Relaxed structures from a DFT study of interstitial O in a stack of amorphous SiO2 between TaN(001) electrodes with 4.0 more O per nm²

They can include metastable forms and reference structures, such as a clean host or a free molecule. Learned potentials proposed many of the starting structures, and made any amorphous part.

A periodic cell (N65O105Si47Ta65), relaxed in r2SCAN:
282
Lattice="11.2093 0 0 0 11.2093 0 0.1542 0.5646 28.8184" pbc="T T T"
N 8.576 2.393 0.032
Ta 10.762 2.909 0.04
N 6.818 11.11 0.047
N 11.117 0.716 0.102
N 1.687 3.22 0.071
N 5.951 4.171 0.095
N 3.359 5.964 0.11
N 7.695 6.783 0.12
Ta 9.855 7.16 0.089
N 0.83 7.599 0.065
N 9.397 9.387 0.126
Ta 2.163 0.998 0.196
N 10.258 5.047 0.152
Ta 7.171 8.951 0.175
N 8.171 4.621 1.614
Ta 2.542 10.216 2.046
N 8.865 0.438 2.106
N 6.39 1.986 2.112
N 4.012 3.885 2.112
N 1.104 5.295 2.109
Ta 5.172 8.569 2.05
Ta 4.133 1.672 2.156
N 10.804 2.864 2.207
N 5.518 6.347 2.183
N 9.893 7.26 2.229
N 3.01 8.078 2.198
Ta 6.891 10.933 2.219
Ta 10.986 0.623 2.326
Ta 8.553 2.585 2.281
Ta 1.869 3.248 2.252
Ta 6.181 4.215 2.318
Ta 10.151 5.002 2.325
Ta 3.228 5.929 2.261
Ta 7.764 6.592 2.328
Ta 0.92 7.489 2.293
N 7.374 8.752 2.333
Ta 9.416 9.52 2.28
N 0.407 9.707 2.28
N 4.696 10.737 2.259
N 1.95 1.095 2.353
Ta 9.089 0.207 4.345
N 4.413 1.503 4.331
Ta 6.466 2.204 4.286
Ta 10.566 2.938 4.305
Ta 3.766 3.633 4.282
Ta 1.294 5.568 4.294
Ta 9.822 7.044 4.323
N 4.992 8.398 4.26
N 2.538 10.194 4.321
Ta 8.143 4.601 4.427
N 3.517 5.824 4.444
Ta 5.678 6.347 4.363
N 6.883 11.194 4.373
N 0.023 0.905 4.473
N 1.548 3.379 4.472
N 0.67 7.733 4.457
Ta 7.145 8.947 4.515
N 9.379 9.2 4.487
Ta 4.76 10.538 4.5
Ta 2.208 1.243 4.581
N 8.551 2.383 4.562
N 5.911 4.243 4.577
N 7.739 6.803 4.612
Ta 2.867 7.953 4.577
Ta 0.282 9.904 4.566
N 10.354 5.013 4.687
Ta 4.098 1.621 6.514
N 6.3 1.933 6.5
Ta 5.261 8.611 6.512
N 8.897 0.431 6.55
Ta 11.078 0.551 6.617
N 3.854 3.829 6.564
N 8.162 4.6 6.607
Ta 3.286 6.018 6.624
Ta 0.989 7.507 6.613
Ta 2.45 10.312 6.572
Ta 6.8 10.947 6.554
Ta 1.813 3.244 6.651
N 1.236 5.367 6.712
N 5.532 6.373 6.684
N 9.946 7.188 6.682
N 3.098 8.224 6.694
N 7.442 8.789 6.689
Ta 9.484 9.482 6.678
N 4.606 10.717 6.68
N 1.926 1.146 6.758
Ta 8.449 2.52 6.812
N 10.736 2.82 6.75
Ta 5.959 4.16 6.816
N 0.432 9.597 6.758
Ta 7.759 6.656 6.875
Ta 10.359 4.981 6.965
N 4.274 1.629 8.662
Ta 6.509 2.204 8.668
N 5.163 8.525 8.681
N 2.508 10.248 8.73
N 6.808 11.149 8.708
N 11.162 0.719 8.802
Ta 8.295 4.625 8.835
N 3.391 5.914 8.783
Ta 9.85 7.114 8.824
N 0.862 7.547 8.8
Ta 2.93 8.049 8.818
Ta 4.767 10.611 8.834
Ta 8.994 11.376 8.801
Ta 2.182 1.202 8.929
N 1.772 3.318 8.858
Ta 4.028 3.838 8.88
Ta 7.298 8.96 8.894
N 9.438 9.224 8.863
Ta 0.299 9.836 8.92
N 8.671 2.424 8.966
Ta 10.753 2.92 9.05
Ta 5.624 6.344 8.972
N 6.182 4.3 9.068
Ta 1.157 5.363 9.13
N 7.731 6.8 9.108
N 10.294 5.047 9.314
O 3.171 8.316 10.685
O 4.623 10.848 10.728
O 8.721 11.317 10.667
O 2.448 1.112 10.807
O 4.202 3.666 10.814
O 5.211 6.668 10.85
O 7.044 9.022 10.774
O 0.214 9.527 10.835
O 11.014 2.437 10.995
O 1.463 5.471 11.059
O 9.536 7.673 11.444
Si 3.655 0.504 11.708
O 6.741 3.152 11.727
O 9.145 3.86 11.735
Si 4.199 7.608 11.718
Si 5.123 3.136 12.02
Si 10.511 8.945 12.018
O 7.572 5.731 12.171
Si 8.559 11.198 12.247
Si 10.067 2.624 12.278
Si 6.611 9.179 12.323
O 4.566 1.657 12.393
O 5.074 8.715 12.548
Si 7.78 4.156 12.553
Si 2.021 5.661 12.575
Si 8.499 6.986 12.6
O 9.027 1.437 12.743
O 3.207 6.777 12.681
O 9.606 10.066 12.727
O 7.071 10.7 12.729
O 2.949 10.753 12.799
O 7.531 8.136 13.162
O 0.148 8.335 13.244
O 5.22 4.132 13.287
O 2.706 4.373 13.269
O 0.845 5.927 13.646
O 10.567 3.023 13.794
O 9.5 6.504 13.761
O 8.133 3.919 14.135
Si 10.998 7.014 14.122
Si 3.977 4.463 14.261
Si 2.525 10.758 14.33
O 1.049 11.422 14.752
Si 9.403 3.202 14.94
O 4.469 5.762 15.102
O 2.124 9.369 15.162
O 3.699 11.477 15.199
O 3.752 3.256 15.301
O 8.761 1.861 15.624
O 10.983 7.264 15.705
O 6.176 2.255 15.803
Si 1.041 10.329 16.008
O 10.077 3.989 16.21
Si 4.827 2.873 16.44
Si 7.459 1.603 16.54
O 10.853 9.704 16.511
Si 4.851 5.77 16.693
O 7.13 11.233 16.746
O 8.617 8.013 16.759
Si 10.244 8.191 16.807
Si 3.555 11.497 16.83
O 6.083 6.808 16.962
O 5.277 4.261 17.163
O 1.999 11.05 17.158
O 4.072 1.755 17.338
O 3.417 6.04 17.406
O 4.599 10.442 17.461
Si 10.831 3.681 17.628
O 1.053 4.501 17.669
Si 7.275 7.692 17.668
O 10.988 2.04 17.792
Si 6.155 10.581 17.889
O 7.603 2.275 18.034
O 6.667 9.092 18.163
O 10.754 7.753 18.252
Si 2.315 5.322 18.355
O 9.936 4.171 18.905
O 1.993 1.884 18.999
O 7.763 6.924 18.995
Si 0.509 1.29 19.052
O 1.743 6.574 19.194
O 6.249 11.568 19.173
O 3.145 4.251 19.258
O 0.53 10.901 19.351
Si 7.204 1.648 19.482
Si 0.35 7.29 19.567
Si 2.782 2.858 19.993
O 8.557 1.121 20.201
O 10.698 6.198 20.339
O 11.046 1.837 20.412
O 4.028 1.93 20.405
Si 9.829 4.86 20.376
O 6.415 2.679 20.49
O 0.598 8.558 20.504
Si 7.883 6.805 20.599
O 8.308 5.259 20.806
Si 0.483 10.128 20.8
O 7.72 10.093 21.101
O 1.83 3.273 21.252
O 6.629 7.564 21.398
O 8.954 7.816 21.366
Si 8.823 11.256 21.383
Si 5.22 2.092 21.47
O 10.282 10.57 21.472
Si 0.308 2.818 21.579
O 10.434 3.998 21.592
O 1.727 10.405 21.829
Si 7.703 8.719 21.939
O 6.019 0.907 22.242
O 4.343 2.683 22.741
O 8.546 0.745 22.831
O 0.263 2.022 22.96
Si 2.301 10.276 23.353
Si 7.099 1.072 23.461
O 7.691 9.22 23.466
O 3.537 11.356 23.492
Si 3.765 1.712 23.946
O 2.856 8.819 23.859
O 7.113 2.558 24.127
O 1.041 10.522 24.319
Si 0.784 2.288 24.452
O 2.35 2.025 24.603
O 6.587 11.286 24.603
O 0.786 3.875 24.737
O 8.596 7.531 24.907
Si 8.429 9.134 24.912
O 5.743 4.611 25.048
O 3.96 6.65 24.983
O 9.764 10.035 24.959
Si 3.723 8.261 25.119
O 5.121 9.069 25.051
O 4.774 2.053 25.16
O 10.492 5.796 25.209
Si 6.065 3.03 25.282
O 11.13 1.299 25.394
Si 11.101 10.869 25.395
Si 6.001 10.259 25.681
Si 0.292 4.787 25.943
Si 4.825 5.632 25.919
Si 9.355 6.623 25.958
O 7.412 9.521 26.19
O 3.067 8.522 26.618
O 8.404 5.538 26.7
O 8.981 0.813 26.757
O 6.611 2.79 26.8
O 5.178 11.027 26.814
O 3.976 4.629 26.889
O 1.281 5.709 26.86
O 5.683 6.626 26.894
O 0.361 10.38 26.868
O 10.833 3.712 26.974
O 10.001 7.674 27.008
Ta 9.107 0.844 28.469
Ta 8.138 4.913 28.472
Ta 3.057 8.675 28.519
N 2.703 10.738 28.541
N 5.216 8.951 28.619
N 4.406 2.114 28.745
Ta 6.497 2.563 28.699
Ta 4.845 11.051 28.738
Ta 3.911 4.295 28.792
Ta 1.394 6 28.762
Ta 5.786 6.968 28.78
Ta 0.558 10.376 28.767

A periodic cell (N65O105Si47Ta65), relaxed in r2SCAN:
282
Lattice="11.2093 0 0 0 11.2093 0 0.1542 0.5646 28.8184" pbc="T T T"
N 8.576 2.396 0.035
Ta 10.761 2.913 0.041
N 6.819 11.111 0.049
N 11.117 0.718 0.107
N 1.687 3.225 0.076
N 5.95 4.172 0.098
N 3.361 5.968 0.111
N 7.696 6.783 0.122
Ta 9.857 7.154 0.09
N 0.829 7.604 0.066
N 9.398 9.388 0.129
Ta 2.166 1.002 0.198
N 10.258 5.046 0.153
Ta 7.173 8.952 0.178
N 8.171 4.622 1.616
Ta 2.541 10.218 2.048
N 8.866 0.44 2.107
N 6.39 1.986 2.115
N 4.012 3.887 2.114
N 1.104 5.296 2.112
Ta 5.175 8.571 2.052
Ta 4.133 1.673 2.156
N 10.805 2.865 2.209
N 5.52 6.347 2.183
N 9.893 7.26 2.232
N 3.011 8.081 2.202
Ta 6.892 10.935 2.222
Ta 10.986 0.624 2.327
Ta 8.553 2.587 2.283
Ta 1.869 3.25 2.256
Ta 6.181 4.214 2.321
Ta 10.151 5.002 2.328
Ta 3.228 5.932 2.262
Ta 7.765 6.593 2.331
Ta 0.919 7.49 2.295
N 7.375 8.753 2.336
Ta 9.414 9.521 2.282
N 0.407 9.71 2.281
N 4.696 10.736 2.26
N 1.95 1.097 2.354
Ta 9.09 0.207 4.346
N 4.412 1.506 4.33
Ta 6.465 2.205 4.289
Ta 10.568 2.938 4.306
Ta 3.765 3.636 4.283
Ta 1.293 5.57 4.296
Ta 9.82 7.044 4.328
N 4.995 8.399 4.264
N 2.538 10.199 4.322
Ta 8.143 4.603 4.431
N 3.517 5.828 4.447
Ta 5.678 6.345 4.36
N 6.883 11.196 4.376
N 0.024 0.906 4.475
N 1.548 3.381 4.475
N 0.669 7.735 4.456
Ta 7.146 8.95 4.516
N 9.381 9.199 4.492
Ta 4.76 10.54 4.503
Ta 2.208 1.244 4.586
N 8.552 2.382 4.564
N 5.911 4.244 4.58
N 7.736 6.803 4.616
Ta 2.867 7.959 4.579
Ta 0.282 9.905 4.567
N 10.354 5.013 4.69
Ta 4.099 1.623 6.515
N 6.3 1.933 6.502
Ta 5.262 8.613 6.516
N 8.897 0.429 6.553
Ta 11.083 0.553 6.619
N 3.852 3.83 6.567
N 8.163 4.599 6.611
Ta 3.285 6.017 6.627
Ta 0.99 7.508 6.611
Ta 2.438 10.297 6.575
Ta 6.796 10.948 6.557
Ta 1.81 3.242 6.652
N 1.236 5.367 6.714
N 5.536 6.374 6.691
N 9.95 7.187 6.682
N 3.101 8.22 6.699
N 7.44 8.788 6.69
Ta 9.48 9.483 6.683
N 4.596 10.715 6.682
N 1.932 1.138 6.763
Ta 8.449 2.517 6.812
N 10.737 2.818 6.754
Ta 5.958 4.159 6.819
N 0.421 9.593 6.761
Ta 7.767 6.656 6.88
Ta 10.361 4.979 6.966
N 4.272 1.631 8.664
Ta 6.508 2.204 8.669
N 5.161 8.527 8.685
N 2.503 10.247 8.732
N 6.806 11.151 8.711
N 11.161 0.718 8.806
Ta 8.289 4.627 8.836
N 3.391 5.914 8.785
Ta 9.844 7.118 8.826
N 0.861 7.548 8.798
Ta 2.929 8.053 8.822
Ta 4.765 10.613 8.834
Ta 8.993 11.377 8.803
Ta 2.178 1.206 8.933
N 1.772 3.318 8.862
Ta 4.03 3.839 8.885
Ta 7.296 8.96 8.897
N 9.435 9.226 8.87
Ta 0.297 9.835 8.924
N 8.671 2.427 8.966
Ta 5.621 6.346 8.978
Ta 10.753 2.921 9.056
N 6.179 4.302 9.073
Ta 1.155 5.364 9.127
N 7.724 6.801 9.114
N 10.29 5.05 9.311
O 3.169 8.317 10.689
O 4.617 10.846 10.73
O 8.717 11.327 10.67
O 2.444 1.111 10.81
O 4.201 3.665 10.818
O 7.043 9.025 10.778
O 0.213 9.523 10.838
O 5.207 6.669 10.855
O 11.014 2.439 11.002
O 1.459 5.473 11.058
O 9.533 7.67 11.448
Si 3.65 0.501 11.711
O 6.738 3.149 11.73
O 9.142 3.859 11.739
Si 4.196 7.61 11.723
Si 5.121 3.132 12.023
Si 10.508 8.942 12.022
O 7.568 5.73 12.173
Si 8.558 11.201 12.249
Si 10.066 2.626 12.284
Si 6.61 9.181 12.327
O 4.562 1.655 12.395
Si 7.776 4.156 12.555
Si 2.016 5.662 12.573
Si 8.496 6.985 12.604
O 5.072 8.717 12.551
O 3.201 6.779 12.683
O 9.601 10.064 12.726
O 7.07 10.703 12.732
O 9.031 1.435 12.753
O 2.942 10.752 12.804
O 7.528 8.136 13.165
O 5.218 4.128 13.29
O 2.703 4.372 13.265
O 0.141 8.336 13.252
O 0.841 5.927 13.646
O 10.564 3.03 13.8
O 9.496 6.502 13.765
O 8.129 3.922 14.139
Si 10.994 7.012 14.126
Si 3.971 4.464 14.258
Si 2.521 10.756 14.337
O 1.042 11.41 14.762
Si 9.399 3.21 14.946
O 4.462 5.767 15.092
O 2.131 9.366 15.172
O 3.694 11.484 15.201
O 3.745 3.261 15.302
O 8.76 1.87 15.632
O 10.981 7.256 15.711
O 6.172 2.26 15.803
Si 1.046 10.32 16.022
O 10.071 3.999 16.216
Si 4.824 2.881 16.439
Si 7.455 1.613 16.545
O 10.865 9.689 16.536
Si 4.846 5.78 16.682
O 8.613 8.016 16.757
Si 10.241 8.178 16.817
O 7.132 11.242 16.753
Si 3.555 11.504 16.832
O 6.074 6.824 16.945
O 5.276 4.273 17.155
O 2.002 11.053 17.165
O 4.071 1.763 17.34
O 3.414 6.052 17.396
O 4.602 10.449 17.46
Si 10.83 3.693 17.633
O 1.054 4.51 17.665
Si 7.267 7.698 17.661
O 10.983 2.052 17.799
Si 6.156 10.588 17.894
O 7.591 2.289 18.038
O 6.669 9.1 18.166
Si 2.316 5.333 18.348
O 10.726 7.715 18.263
O 9.945 4.188 18.915
O 1.992 1.896 18.997
O 7.741 6.914 18.985
Si 0.508 1.301 19.055
O 3.151 4.261 19.247
O 1.746 6.585 19.186
O 6.245 11.577 19.178
O 0.529 10.91 19.349
Si 7.196 1.659 19.486
Si 0.349 7.285 19.575
Si 2.779 2.874 19.988
O 8.554 1.136 20.2
O 11.05 1.838 20.421
O 4.02 1.944 20.412
Si 9.836 4.866 20.392
O 10.73 6.189 20.38
O 6.406 2.687 20.498
O 0.595 8.568 20.49
Si 7.878 6.814 20.587
O 8.314 5.274 20.809
Si 0.479 10.135 20.797
O 7.712 10.111 21.101
O 1.82 3.306 21.237
O 8.955 7.837 21.329
O 6.631 7.571 21.399
Si 8.82 11.268 21.38
Si 5.211 2.103 21.479
O 10.276 10.574 21.467
Si 0.311 2.825 21.583
O 10.415 3.984 21.608
O 1.721 10.404 21.83
Si 7.707 8.73 21.928
O 6.014 0.92 22.251
O 8.547 0.757 22.83
O 4.329 2.688 22.751
O 0.3 2.025 22.962
Si 2.298 10.278 23.353
Si 7.101 1.08 23.464
O 7.705 9.219 23.458
O 3.533 11.361 23.489
O 2.853 8.822 23.86
Si 3.764 1.711 23.958
O 7.119 2.564 24.134
O 1.044 10.53 24.324
Si 0.795 2.288 24.462
O 2.357 2.01 24.644
O 6.598 11.285 24.604
O 0.805 3.877 24.743
O 8.601 7.528 24.904
Si 8.433 9.131 24.909
O 5.742 4.614 25.049
O 3.961 6.654 24.985
O 5.12 9.075 25.044
O 9.768 10.032 24.962
Si 3.723 8.265 25.119
O 4.784 2.05 25.164
O 10.493 5.79 25.209
Si 6.069 3.034 25.287
O 11.119 1.304 25.389
Si 11.099 10.874 25.396
Si 6.005 10.259 25.679
Si 0.298 4.788 25.946
Si 4.825 5.635 25.92
Si 9.357 6.62 25.958
O 7.413 9.517 26.186
O 3.069 8.527 26.619
O 8.406 5.538 26.702
O 8.981 0.813 26.761
O 6.614 2.801 26.806
O 5.183 11.025 26.815
O 3.976 4.632 26.892
O 1.283 5.714 26.863
O 5.684 6.627 26.896
O 0.36 10.39 26.87
O 10.838 3.713 26.975
O 10.002 7.672 27.009
Ta 9.109 0.847 28.473
Ta 8.135 4.915 28.473
Ta 3.056 8.679 28.521
N 2.704 10.742 28.541
N 5.216 8.952 28.621
N 4.407 2.114 28.743
Ta 6.495 2.564 28.704
Ta 4.845 11.051 28.739
Ta 3.913 4.297 28.794
Ta 1.396 6.005 28.766
Ta 5.784 6.97 28.781
Ta 0.56 10.378 28.768

A periodic cell (N65O105Si47Ta65), relaxed in r2SCAN:
282
Lattice="11.2093 0 0 0 11.2093 0 0.1542 0.5646 28.8184" pbc="T T T"
N 0.898 7.611 0.048
N 2.508 10.229 0.018
N 11.206 0.714 0.097
N 4.226 1.565 0.053
N 8.607 2.361 0.051
Ta 10.765 2.91 0.065
N 1.685 3.244 0.096
N 5.962 4.185 0.08
N 3.375 5.995 0.127
N 7.693 6.784 0.115
Ta 9.916 7.264 0.057
Ta 7.207 8.925 0.098
Ta 9.082 0.178 0.233
N 10.286 5.047 0.193
N 8.163 4.675 1.633
Ta 5.173 8.576 2.037
N 6.397 1.999 2.061
N 3.998 3.936 2.122
N 1.108 5.292 2.135
N 5.512 6.369 2.148
Ta 9.542 9.469 2.141
Ta 4.148 1.742 2.239
N 10.794 2.85 2.241
N 9.892 7.246 2.224
N 3.021 8.114 2.234
Ta 2.649 10.215 2.174
Ta 6.765 10.915 2.177
N 8.836 0.435 2.276
Ta 11.056 0.604 2.289
N 2.066 1.093 2.29
Ta 8.521 2.628 2.29
Ta 1.871 3.236 2.286
Ta 6.165 4.229 2.292
Ta 10.154 4.995 2.34
Ta 3.223 5.976 2.28
Ta 7.743 6.64 2.338
Ta 0.924 7.509 2.269
N 7.425 8.808 2.265
N 0.529 9.718 2.32
N 4.666 10.788 2.268
Ta 6.492 2.182 4.243
N 5.019 8.379 4.247
Ta 10.596 2.941 4.342
Ta 3.808 3.633 4.3
Ta 1.315 5.57 4.294
Ta 5.713 6.343 4.332
Ta 9.831 7.03 4.337
N 6.945 11.191 4.343
Ta 9.165 0.213 4.425
N 0.098 0.892 4.428
N 4.453 1.481 4.359
Ta 8.167 4.617 4.422
N 9.397 9.229 4.378
N 2.578 10.21 4.383
N 8.58 2.388 4.535
N 1.569 3.394 4.487
N 3.538 5.823 4.453
N 0.682 7.714 4.458
Ta 7.177 8.945 4.476
Ta 4.818 10.517 4.481
Ta 2.245 1.26 4.562
N 5.942 4.225 4.574
N 7.757 6.799 4.648
Ta 2.886 7.957 4.579
Ta 0.327 9.882 4.56
N 10.372 5.012 4.692
N 8.932 0.432 6.547
Ta 4.147 1.638 6.511
N 6.345 1.921 6.49
Ta 5.288 8.601 6.495
Ta 6.839 10.954 6.542
Ta 11.118 0.563 6.583
N 3.865 3.848 6.567
N 8.158 4.595 6.601
Ta 3.288 6.022 6.625
Ta 1.012 7.53 6.622
Ta 9.447 9.465 6.607
Ta 2.4 10.246 6.569
N 4.611 10.706 6.638
N 10.765 2.8 6.722
Ta 1.833 3.239 6.662
N 1.242 5.378 6.718
N 5.567 6.359 6.705
N 9.975 7.186 6.676
N 3.141 8.203 6.703
N 7.44 8.77 6.682
N 1.992 1.116 6.759
Ta 8.47 2.527 6.79
Ta 5.96 4.145 6.807
N 0.358 9.598 6.784
Ta 7.822 6.652 6.896
Ta 10.365 4.961 6.955
N 4.277 1.617 8.659
Ta 6.496 2.23 8.661
N 5.158 8.521 8.673
N 6.815 11.151 8.705
N 11.162 0.68 8.765
Ta 8.318 4.625 8.839
N 3.405 5.913 8.765
Ta 9.814 7.168 8.824
N 0.852 7.534 8.81
Ta 2.914 8.081 8.829
N 9.455 9.272 8.789
N 2.558 10.246 8.754
Ta 4.801 10.627 8.793
Ta 8.95 11.368 8.759
Ta 2.119 1.167 8.948
N 8.681 2.426 8.928
N 1.783 3.3 8.874
Ta 4.015 3.796 8.88
Ta 7.275 8.937 8.899
Ta 0.449 9.792 8.937
Ta 10.783 2.93 9.01
N 6.171 4.311 9.045
Ta 5.634 6.339 8.985
Ta 1.18 5.353 9.131
N 7.711 6.791 9.126
N 10.316 5.09 9.289
O 8.739 11.293 10.635
O 3.163 8.308 10.701
O 4.651 10.847 10.706
O 2.455 1.096 10.806
O 4.175 3.691 10.82
O 7.045 9.016 10.774
O 0.212 9.537 10.827
O 5.204 6.665 10.851
O 11.005 2.431 10.958
O 1.478 5.463 11.062
O 9.516 7.697 11.407
Si 3.686 0.496 11.686
O 6.71 3.183 11.704
O 9.123 3.87 11.676
Si 4.195 7.601 11.727
Si 5.098 3.159 12.023
Si 10.495 8.957 12.002
O 7.556 5.744 12.141
Si 10.043 2.627 12.22
Si 8.548 11.203 12.213
Si 6.607 9.18 12.322
O 4.57 1.667 12.377
Si 7.769 4.168 12.516
Si 2.025 5.651 12.582
Si 8.49 6.992 12.568
O 5.076 8.706 12.552
O 8.981 1.458 12.684
O 3.218 6.759 12.695
O 9.604 10.085 12.714
O 7.065 10.705 12.708
O 2.993 10.743 12.783
O 7.539 8.145 13.158
O 0.134 8.329 13.208
O 5.198 4.14 13.306
O 2.69 4.361 13.29
O 0.848 5.934 13.647
O 10.548 3.004 13.735
O 9.501 6.484 13.705
O 8.125 3.912 14.092
Si 10.985 7.015 14.093
Si 3.955 4.448 14.291
Si 2.525 10.779 14.299
O 1.07 0.302 14.679
Si 9.384 3.163 14.884
O 2.037 9.404 15.101
O 4.414 5.734 15.174
O 3.695 11.446 15.21
O 3.727 3.224 15.308
O 8.719 1.829 15.564
O 10.929 7.291 15.666
O 6.148 2.27 15.836
Si 0.961 10.402 15.914
O 10.098 3.927 16.139
O 10.705 9.822 16.27
Si 7.436 1.565 16.51
Si 4.78 2.845 16.469
O 7.048 11.203 16.683
Si 4.804 5.74 16.766
Si 10.268 8.294 16.75
Si 3.486 11.471 16.835
O 8.674 7.953 16.932
O 6.081 6.74 17.01
O 1.913 11.046 17.119
O 5.201 4.221 17.228
O 4.008 1.725 17.347
O 3.378 6.029 17.507
O 4.524 10.421 17.49
Si 10.795 3.639 17.584
O 1.012 4.469 17.693
Si 7.252 7.648 17.739
O 10.941 2.01 17.826
Si 6.099 10.55 17.851
O 7.658 2.181 18.016
O 11.151 8.143 18.073
O 6.613 9.066 18.103
Si 2.26 5.279 18.426
O 9.799 4.139 18.772
Si 0.422 1.328 19.146
O 1.93 1.852 19.054
O 7.61 6.943 19.132
O 6.263 11.505 19.15
O 3.081 4.204 19.325
O 1.634 6.473 19.32
Si 0.328 7.41 19.448
Si 7.255 1.553 19.46
O 0.444 10.943 19.459
O 10.281 6.473 19.746
Si 2.779 2.783 20.038
Si 9.797 4.998 20.139
O 8.586 0.993 20.195
O 4.065 1.855 20.319
O 10.969 1.971 20.48
O 6.474 2.585 20.47
O 0.541 8.544 20.559
Si 7.852 6.762 20.717
O 8.324 5.21 20.818
Si 0.467 10.119 20.879
O 10.827 4.449 21.234
O 7.752 10.001 21.176
Si 5.251 1.988 21.396
O 1.902 3.116 21.369
Si 8.818 11.198 21.445
O 6.604 7.513 21.545
Si 0.295 3.033 21.564
O 8.931 7.72 21.552
O 10.298 10.566 21.614
O 1.75 10.38 21.863
Si 7.689 8.661 22.071
O 6.003 0.778 22.189
O 4.395 2.6 22.651
O 8.491 0.729 22.863
O 11.027 2.593 23.025
Si 7.019 1.021 23.447
Si 2.325 10.235 23.389
O 7.655 9.229 23.575
O 3.619 11.239 23.57
Si 3.674 1.664 23.806
O 2.105 1.876 23.864
O 2.848 8.767 23.892
O 6.948 2.516 24.088
O 1.033 10.451 24.329
Si 0.678 2.358 24.373
O 6.533 11.298 24.657
O 1.074 3.805 24.976
O 5.677 4.593 25.039
O 3.908 6.635 25.028
O 8.655 7.546 24.959
Si 8.419 9.139 25.006
O 4.517 2.131 25.109
O 5.133 9.031 25.082
O 9.702 10.113 25.084
Si 5.893 2.992 25.238
O 10.53 5.692 25.184
Si 3.719 8.248 25.157
O 11.017 1.293 25.255
Si 11.126 10.874 25.393
Si 5.941 10.263 25.727
Si 4.79 5.614 25.933
Si 9.425 6.569 25.949
Si 0.355 4.765 26.011
O 7.383 9.553 26.273
O 2.189 1.722 26.701
O 6.481 2.696 26.746
O 8.437 5.526 26.703
O 3.101 8.563 26.663
O 5.104 11.043 26.833
O 3.963 4.621 26.926
O 1.288 5.742 26.911
O 5.682 6.608 26.877
O 0.359 10.446 26.883
O 10.795 3.722 27.007
O 10.111 7.594 26.991
Ta 2.244 1.709 28.41
Ta 8.181 4.936 28.489
Ta 6.599 2.595 28.645
Ta 3.204 8.67 28.562
N 5.318 8.971 28.577
N 9.483 9.883 28.727
Ta 3.922 4.25 28.815
Ta 1.402 6.031 28.809
Ta 5.778 6.956 28.754
Ta 0.443 10.283 28.802
Ta 4.883 11.068 28.8
N 7.06 11.689 28.788
